Relaxed structures from a DFT study of these cases:
- the reaction Mo(CO)6 → Mo(CO)5* + CO on AlN(0001), with NH2 on three in four of the top Al atoms and NH3 on the rest
- Mo(CO)6 adsorbed on AlN(0001), with NH2 on three in four of the top Al atoms and NH3 on the rest

They can include metastable forms and reference structures, such as a clean host or a free molecule. Learned potentials proposed many of the starting structures, and made any amorphous part.

A slab (Al48H36N60), relaxed in r2SCAN+rVV10 with the first 57 atoms held:
144
Lattice="10.7517 0 0 -5.3759 9.3113 0 0 0 32.5" pbc="T T F"
H 1.787 0.009 6
H -0.886 1.552 6
H 1.786 3.095 6
H 7.163 3.113 6
H 4.49 4.656 6
H 1.787 6.216 6
H 7.163 6.199 6
H -0.885 7.759 6
H 1.787 9.303 6
N 7.169 0.002 7.022
N 4.48 1.552 7.023
N 9.854 1.552 7.022
N 1.793 3.106 7.022
N 7.169 3.103 7.022
N -0.896 4.656 7.023
N 4.478 4.656 7.022
N -3.583 6.209 7.023
N 1.793 6.206 7.022
N -0.897 7.76 7.023
N 4.48 7.759 7.023
N -3.583 9.31 7.023
Al 3.621 0.063 7.587
Al 0.896 1.552 7.617
Al 6.199 1.552 7.587
Al 3.62 3.04 7.587
Al -1.755 3.167 7.587
Al 0.823 4.656 7.587
Al 6.272 4.656 7.617
Al -1.755 6.144 7.587
Al 3.62 6.271 7.587
Al 0.896 7.76 7.617
Al 6.199 7.759 7.587
Al 3.621 9.248 7.587
N 3.584 0 9.482
N 8.96 0 9.482
N 0.896 1.552 9.482
N 6.272 1.552 9.482
N -1.792 3.104 9.482
N 3.584 3.104 9.482
N 0.896 4.656 9.482
N 6.272 4.656 9.482
N -1.792 6.208 9.482
N 3.584 6.208 9.482
N -4.48 7.759 9.482
N 0.896 7.759 9.482
Al 1.792 0 10.07
Al 7.168 0 10.07
Al -0.896 1.552 10.07
Al 4.48 1.552 10.07
Al 1.792 3.104 10.07
Al 7.168 3.104 10.07
Al -0.896 4.656 10.07
Al 4.48 4.656 10.07
Al -3.584 6.208 10.07
Al 1.792 6.208 10.07
Al -0.896 7.759 10.07
Al 4.48 7.759 10.07
N -0.89 1.55 11.947
N 1.789 3.099 11.948
N 7.168 3.109 11.948
N 4.486 4.655 11.946
N 1.789 6.213 11.948
N 1.787 9.308 11.948
N 1.792 0.003 11.954
N 4.481 1.549 11.957
N -0.898 4.656 11.957
N 7.165 6.207 11.954
N -0.894 7.758 11.954
N 4.482 7.761 11.957
Al 8.955 0.005 12.559
Al 0.896 1.55 12.583
Al 6.279 1.555 12.56
Al 3.582 3.108 12.556
Al 8.96 3.096 12.559
Al 0.901 4.656 12.556
Al 6.273 4.657 12.582
Al -1.796 6.211 12.571
Al 3.582 6.203 12.556
Al -4.474 7.762 12.572
Al 0.894 7.76 12.583
Al -1.793 9.306 12.571
N 8.949 0.004 14.438
N 6.279 1.56 14.438
N 3.581 3.111 14.431
N 8.962 3.092 14.438
N 0.903 4.656 14.431
N 3.58 6.201 14.431
N 0.896 1.548 14.464
N 6.276 4.657 14.462
N -1.798 6.204 14.46
N -4.479 7.767 14.461
N 0.892 7.762 14.463
N -1.786 9.308 14.46
Al 4.483 1.565 14.976
Al -0.887 4.646 14.976
Al 4.468 7.758 14.976
Al 1.8 0.008 15.092
Al 7.157 0.003 15.074
Al 9.859 1.541 15.074
Al 1.792 3.106 15.07
Al 7.176 3.111 15.072
Al 4.479 4.655 15.07
Al 1.794 6.206 15.069
Al 7.157 6.209 15.09
Al -0.893 7.749 15.092
N 7.052 0.036 16.936
N 1.893 0.102 16.939
N 9.881 1.434 16.935
N 4.541 1.647 16.913
N 1.729 3.108 16.929
N 7.259 3.188 16.934
N -0.852 4.565 16.911
N 4.509 4.601 16.93
N 1.825 6.259 16.929
N 7.024 6.259 16.936
N -0.863 7.618 16.939
N 4.373 7.764 16.912
H 5.382 1.135 17.229
H 1.814 2.136 17.229
H 4.584 2.649 17.187
H -0.007 4.031 17.192
H -1.717 4.09 17.224
H 5.308 5.162 17.229
H 0.941 6.672 17.229
H 3.486 7.297 17.188
H 4.394 8.747 17.23
H 3.693 1.232 17.302
H -0.049 1.879 17.33
H 6.471 3.687 17.33
H -0.795 5.512 17.291
H 5.162 7.239 17.293
H 1.655 8.411 17.325
H 7.862 0.456 17.379
H 9.115 1.927 17.378
H 7.213 2.279 17.382
H 2.51 3.564 17.385
H 3.72 5.049 17.382
H 1.828 5.354 17.385
H -3.605 7.159 17.378
H -1.702 7.303 17.403
H -2.776 8.872 17.416
H 1.064 0.153 17.516
H 7.41 5.539 17.53
H -0.402 8.311 17.514

A slab (Al48C5H36MoN60O5), relaxed in r2SCAN+rVV10 with the first 57 atoms held:
155
Lattice="10.7517 0 0 -5.3759 9.3113 0 0 0 32.5" pbc="T T F"
H 1.787 0.009 6
H -0.886 1.552 6
H 1.786 3.095 6
H 7.163 3.113 6
H 4.49 4.656 6
H 1.787 6.216 6
H 7.163 6.199 6
H -0.885 7.759 6
H 1.787 9.303 6
N 7.169 0.002 7.022
N 4.48 1.552 7.023
N 9.854 1.552 7.022
N 1.793 3.106 7.022
N 7.169 3.103 7.022
N -0.896 4.656 7.023
N 4.478 4.656 7.022
N -3.583 6.209 7.023
N 1.793 6.206 7.022
N -0.897 7.76 7.023
N 4.48 7.759 7.023
N -3.583 9.31 7.023
Al 3.621 0.063 7.587
Al 0.896 1.552 7.617
Al 6.199 1.552 7.587
Al 3.62 3.04 7.587
Al -1.755 3.167 7.587
Al 0.823 4.656 7.587
Al 6.272 4.656 7.617
Al -1.755 6.144 7.587
Al 3.62 6.271 7.587
Al 0.896 7.76 7.617
Al 6.199 7.759 7.587
Al 3.621 9.248 7.587
N 3.584 0 9.482
N 8.96 0 9.482
N 0.896 1.552 9.482
N 6.272 1.552 9.482
N -1.792 3.104 9.482
N 3.584 3.104 9.482
N 0.896 4.656 9.482
N 6.272 4.656 9.482
N -1.792 6.208 9.482
N 3.584 6.208 9.482
N -4.48 7.759 9.482
N 0.896 7.759 9.482
Al 1.792 0 10.07
Al 7.168 0 10.07
Al -0.896 1.552 10.07
Al 4.48 1.552 10.07
Al 1.792 3.104 10.07
Al 7.168 3.104 10.07
Al -0.896 4.656 10.07
Al 4.48 4.656 10.07
Al -3.584 6.208 10.07
Al 1.792 6.208 10.07
Al -0.896 7.759 10.07
Al 4.48 7.759 10.07
N 1.791 0.005 11.947
N 7.169 3.109 11.95
N 4.483 4.652 11.949
N 1.794 6.213 11.948
N 7.16 6.206 11.949
N -0.89 7.759 11.948
N 1.788 9.31 11.95
N -0.891 1.549 11.953
N 4.48 1.553 11.959
N 1.786 3.101 11.951
N -0.896 4.654 11.953
N 4.481 7.758 11.96
Al -1.798 6.21 12.55
Al 8.953 0.001 12.565
Al 0.898 1.55 12.582
Al 6.28 1.556 12.565
Al 3.576 3.109 12.563
Al 8.96 3.098 12.565
Al 0.901 4.662 12.56
Al 6.27 4.654 12.583
Al 3.585 6.198 12.567
Al -4.474 7.766 12.565
Al 0.9 7.759 12.582
Al -1.796 9.305 12.557
N 6.277 1.563 14.447
N -1.783 3.096 14.448
N 3.564 3.102 14.445
N 0.898 4.674 14.44
N -1.804 6.21 14.42
N -1.795 9.303 14.44
N 3.571 9.305 14.447
N 0.903 1.545 14.464
N 6.269 4.653 14.46
N 3.595 6.192 14.45
N -4.468 7.779 14.452
N 0.9 7.758 14.459
Al 4.477 1.551 14.96
Al -0.9 4.663 14.974
Al 4.481 7.756 14.977
Al 1.812 0.013 15.09
Al 7.155 0.004 15.092
Al 9.857 1.537 15.072
Al 1.766 3.116 15.07
Al 7.179 3.111 15.096
Al 4.485 4.632 15.088
Al 1.804 6.218 15.085
Al 7.164 6.207 15.059
Al -0.895 7.745 15.054
N 7.006 0.043 16.931
N 9.892 1.357 16.908
N 4.473 1.483 16.887
N 1.556 3.114 16.896
N 7.303 3.199 16.934
N 4.523 4.431 16.923
N -0.94 4.744 16.902
N 7.05 6.237 16.914
N 1.924 6.326 16.928
N -0.875 7.626 16.9
N 4.491 7.691 16.914
N -3.618 9.295 17.028
H 0.826 0.417 17.137
H 5.274 0.896 17.17
H 4.592 2.44 17.241
H -1.837 4.353 17.221
H -0.871 5.747 17.175
H 5.306 7.127 17.216
H 3.598 7.268 17.212
H -3.799 8.302 17.188
H 3.613 1.072 17.259
H -0.16 4.192 17.269
H 6.999 5.28 17.255
H -0.072 8.134 17.263
H 4.567 8.636 17.297
H 9.058 1.045 17.384
H 1.738 2.279 17.435
H 7.969 2.632 17.437
H 3.685 4.138 17.405
H 2.52 5.672 17.416
H -2.891 6.608 17.396
H -1.665 8.041 17.38
H 7.183 0.885 17.459
H -0.406 2.077 17.454
H 6.468 3.32 17.491
H 1.813 3.906 17.465
H 5.033 5.05 17.538
H 1.101 6.489 17.493
H 1.901 8.548 17.478
Mo 2.086 0.183 19.52
C 2.691 2.118 19.6
C -1.321 8.973 19.622
C 0.145 0.786 19.766
O 3.055 3.196 19.774
C -3.865 7.537 19.8
O -0.216 8.736 19.824
O 9.845 1.136 20.062
O 6.58 6.486 20.133
C 2.186 0.249 21.475
O 2.247 0.288 22.624

A slab (Al48C5H36MoN60O5), relaxed in r2SCAN+rVV10 with the first 57 atoms held:
155
Lattice="10.7517 0 0 -5.3759 9.3113 0 0 0 32.5" pbc="T T F"
H 1.787 0.009 6
H -0.886 1.552 6
H 1.786 3.095 6
H 7.163 3.113 6
H 4.49 4.656 6
H 1.787 6.216 6
H 7.163 6.199 6
H -0.885 7.759 6
H 1.787 9.303 6
N 7.169 0.002 7.022
N 4.48 1.552 7.023
N 9.854 1.552 7.022
N 1.793 3.106 7.022
N 7.169 3.103 7.022
N -0.896 4.656 7.023
N 4.478 4.656 7.022
N -3.583 6.209 7.023
N 1.793 6.206 7.022
N -0.897 7.76 7.023
N 4.48 7.759 7.023
N -3.583 9.31 7.023
Al 3.621 0.063 7.587
Al 0.896 1.552 7.617
Al 6.199 1.552 7.587
Al 3.62 3.04 7.587
Al -1.755 3.167 7.587
Al 0.823 4.656 7.587
Al 6.272 4.656 7.617
Al -1.755 6.144 7.587
Al 3.62 6.271 7.587
Al 0.896 7.76 7.617
Al 6.199 7.759 7.587
Al 3.621 9.248 7.587
N 3.584 0 9.482
N 8.96 0 9.482
N 0.896 1.552 9.482
N 6.272 1.552 9.482
N -1.792 3.104 9.482
N 3.584 3.104 9.482
N 0.896 4.656 9.482
N 6.272 4.656 9.482
N -1.792 6.208 9.482
N 3.584 6.208 9.482
N -4.48 7.759 9.482
N 0.896 7.759 9.482
Al 1.792 0 10.07
Al 7.168 0 10.07
Al -0.896 1.552 10.07
Al 4.48 1.552 10.07
Al 1.792 3.104 10.07
Al 7.168 3.104 10.07
Al -0.896 4.656 10.07
Al 4.48 4.656 10.07
Al -3.584 6.208 10.07
Al 1.792 6.208 10.07
Al -0.896 7.759 10.07
Al 4.48 7.759 10.07
N 1.791 0.005 11.946
N 4.483 4.652 11.949
N 1.794 6.213 11.949
N 7.16 6.206 11.949
N -0.89 7.76 11.948
N 1.788 9.31 11.95
N -0.891 1.548 11.953
N 4.48 1.553 11.96
N 1.786 3.102 11.95
N 7.168 3.109 11.95
N -0.896 4.655 11.953
N 4.48 7.758 11.96
Al -1.798 6.211 12.549
Al 8.953 0.001 12.565
Al 0.898 1.55 12.581
Al 6.28 1.556 12.567
Al 3.577 3.109 12.564
Al 8.959 3.098 12.564
Al 0.901 4.662 12.56
Al 6.27 4.653 12.583
Al 3.585 6.198 12.567
Al -4.474 7.766 12.564
Al 0.9 7.76 12.582
Al -1.795 9.306 12.557
N 6.276 1.563 14.45
N -1.783 3.096 14.447
N 3.565 3.102 14.446
N 0.898 4.674 14.439
N -1.803 6.21 14.42
N -1.795 9.304 14.44
N 3.571 9.304 14.447
N 0.903 1.545 14.462
N 6.269 4.653 14.461
N 3.595 6.191 14.45
N -4.469 7.779 14.45
N 0.9 7.759 14.46
Al 4.476 1.551 14.963
Al -0.899 4.664 14.973
Al 4.481 7.756 14.976
Al 1.811 0.013 15.087
Al 7.155 0.004 15.095
Al 9.857 1.537 15.069
Al 1.766 3.115 15.069
Al 7.18 3.111 15.097
Al 4.485 4.632 15.089
Al 1.804 6.217 15.085
Al 7.164 6.207 15.057
Al -0.894 7.746 15.055
N 7.011 0.044 16.935
N 9.894 1.359 16.903
N 4.469 1.481 16.893
N 1.557 3.112 16.895
N 7.303 3.199 16.935
N 4.524 4.432 16.925
N -0.938 4.744 16.901
N 7.053 6.237 16.911
N 1.923 6.326 16.928
N -0.875 7.628 16.902
N 4.492 7.689 16.913
N -3.624 9.292 17.023
H 0.817 0.413 17.127
H 5.271 0.894 17.177
H 4.588 2.437 17.248
H -1.833 4.351 17.221
H -0.871 5.747 17.175
H 5.307 7.124 17.213
H 3.6 7.266 17.214
H -3.803 8.297 17.178
H 3.61 1.068 17.264
H -0.156 4.195 17.267
H 7.002 5.279 17.252
H -0.072 8.134 17.267
H 4.569 8.633 17.296
H 9.06 1.047 17.379
H -0.405 2.08 17.448
H 1.737 2.274 17.431
H 7.969 2.633 17.438
H 3.687 4.14 17.409
H 2.517 5.672 17.417
H -2.889 6.609 17.395
H -1.666 8.043 17.381
H 7.184 0.887 17.462
H 6.468 3.32 17.492
H 1.817 3.901 17.467
H 5.037 5.049 17.54
H 1.099 6.489 17.491
H 1.906 8.549 17.482
Mo 2.043 0.171 19.518
C 2.664 2.099 19.604
C -1.369 8.943 19.645
C 0.105 0.791 19.744
O 3.033 3.175 19.777
C -3.935 7.529 19.779
O -0.27 8.697 19.865
O 9.805 1.152 20.028
O 6.487 6.479 20.094
C 2.121 0.234 21.474
O 2.163 0.27 22.623
